Relaxed structures from a DFT study of Na on Zn's site next to S on O's site in ZnO (P63mc)

They can include metastable forms, forms that only their symmetry keeps from distorting, and reference structures, such as a clean host or a free molecule. Many lattices were held, and may come from another functional. Learned potentials proposed many of the starting structures, and made any amorphous part.

A supercell with the defect (1 Na, 69 O, 1 S and 69 Zn atoms, charge +3), relaxed in r2SCAN:
140
Lattice="0 11.2078 -5.2115 8.0885 -8.4059 -5.2115 -8.0885 -8.4059 -5.2115" pbc="T T T"
Na 0.31 -5.772 -15.013
O 0.022 -9.315 -13.681
O 0.004 -3.761 -13.682
O 1.547 -6.49 -13.383
Zn -3.237 -1.86 -13.054
Zn 3.234 -1.878 -13.01
Zn 0.013 -1.847 -12.973
Zn 0 -7.527 -12.89
Zn -1.635 -4.655 -12.941
Zn 1.667 -4.634 -12.885
O -0.021 -12.928 -11.105
O -1.615 -10.186 -11.085
O -3.228 -7.431 -11.055
O -3.213 -1.876 -11.073
O -1.661 0.894 -11.058
O 1.549 0.872 -11.065
O 4.726 0.883 -11.109
S -5.789 1.48 -11.125
O 1.62 -10.275 -11.025
O 3.257 -7.465 -11.022
O -1.6 -4.675 -11.013
O -0.009 -1.884 -11.025
O 3.245 -1.882 -11.04
O -0.02 -7.481 -10.949
O 1.626 -4.631 -10.944
Zn 1.652 -12.133 -10.401
Zn -1.674 -11.99 -10.432
Zn 0.014 -9.347 -10.366
Zn -1.62 -6.537 -10.36
Zn 1.63 -6.534 -10.424
Zn -3.21 -3.764 -10.393
Zn 0 -3.734 -10.356
Zn 3.257 -3.728 -10.36
Zn -1.607 -0.953 -10.383
Zn 1.625 -0.975 -10.395
Zn 4.864 -0.967 -10.43
Zn -0.012 1.848 -10.434
Zn 3.089 1.846 -10.446
Zn -0.485 -14.504 -10.259
Zn 5.868 2.072 -10.281
Zn -4.824 -1.309 -10.248
Zn -2.938 2.016 -10.227
O -1.602 -12.164 -8.464
O -3.247 -9.347 -8.463
O -4.834 -6.533 -8.454
O -6.45 -3.709 -8.467
O 6.479 -3.701 -8.464
O 4.867 -0.909 -8.464
O -0.037 1.864 -8.459
O 3.261 1.875 -8.481
O 6.504 1.888 -8.483
O 1.62 4.649 -8.456
O 4.877 4.666 -8.467
O 1.617 -12.171 -8.44
O -0.024 -9.361 -8.404
O 3.212 -9.348 -8.434
O -1.623 -6.531 -8.401
O 1.616 -6.544 -8.435
O 4.87 -6.537 -8.403
O -3.249 -3.715 -8.426
O -0.011 -3.739 -8.398
O 3.245 -3.732 -8.396
O -4.849 -0.919 -8.398
O -1.641 -0.925 -8.424
O 1.613 -0.925 -8.42
O -3.241 1.868 -8.369
O -4.859 4.654 -8.445
O -1.628 4.667 -8.436
Zn 4.823 -10.301 -7.881
Zn 1.61 0.968 -7.861
Zn 1.636 6.516 -7.869
Zn -1.643 -10.289 -7.821
Zn 1.603 -10.294 -7.83
Zn -3.224 -7.482 -7.829
Zn 0.005 -7.477 -7.823
Zn 3.228 -7.475 -7.84
Zn -4.858 -4.671 -7.82
Zn -1.63 -4.663 -7.793
Zn 1.617 -4.682 -7.82
Zn 4.878 -4.653 -7.832
Zn -6.485 -1.87 -7.766
Zn -0.02 -1.868 -7.828
Zn 3.252 -1.855 -7.841
Zn 6.479 -1.841 -7.845
Zn 4.846 0.927 -7.792
Zn -4.92 0.976 -7.809
Zn -0.004 3.73 -7.824
Zn 3.239 3.737 -7.831
Zn -3.233 3.762 -7.751
Zn -1.61 6.543 -7.835
Zn -3.22 -1.867 -7.739
Zn -1.606 0.914 -7.738
O -6.053 -8.121 -6.018
O 0.776 9.309 -6.016
O -0.049 -1.878 -5.855
O 3.258 -1.855 -5.863
O 1.614 1.006 -5.885
O 3.264 3.755 -5.857
O 1.67 6.5 -5.878
O -3.189 -7.5 -5.844
O -0.007 -7.499 -5.836
O 3.226 -7.5 -5.847
O 6.491 -7.473 -5.799
O -4.899 -4.773 -5.838
O -1.642 -4.667 -5.823
O 1.617 -4.687 -5.835
O 4.882 -4.645 -5.842
O -3.257 -1.897 -5.78
O -1.618 0.924 -5.775
O -0.016 3.743 -5.842
O -3.215 3.761 -5.797
O -1.541 6.628 -5.847
Zn 1.593 -0.902 -5.44
Zn 3.22 -3.725 -5.269
Zn -4.769 -6.592 -5.167
Zn 1.597 -6.55 -5.224
Zn -1.571 -6.506 -5.203
Zn 4.735 -6.471 -5.222
Zn -3.277 -3.777 -5.207
Zn -0.003 -3.745 -5.248
Zn -4.86 -0.909 -5.196
Zn -1.64 -0.948 -5.178
Zn 4.849 -0.887 -5.24
Zn -3.239 1.884 -5.18
Zn -0.01 1.882 -5.203
Zn 3.241 1.891 -5.231
Zn 1.616 4.608 -5.232
Zn -1.603 4.727 -5.225
Zn 0.104 7.436 -5.195
O 1.57 -0.9 -3.486
O 0.016 -3.755 -3.25
O 3.244 -3.733 -3.269
O -3.243 -3.766 -3.235
O -1.612 -0.949 -3.165
O 0.017 1.882 -3.185
Zn 3.173 -1.843 -2.858
Zn 0.044 -1.876 -2.802
Zn 1.64 0.906 -2.795
Zn 0.009 3.78 -2.664
Zn -1.607 0.933 -2.618
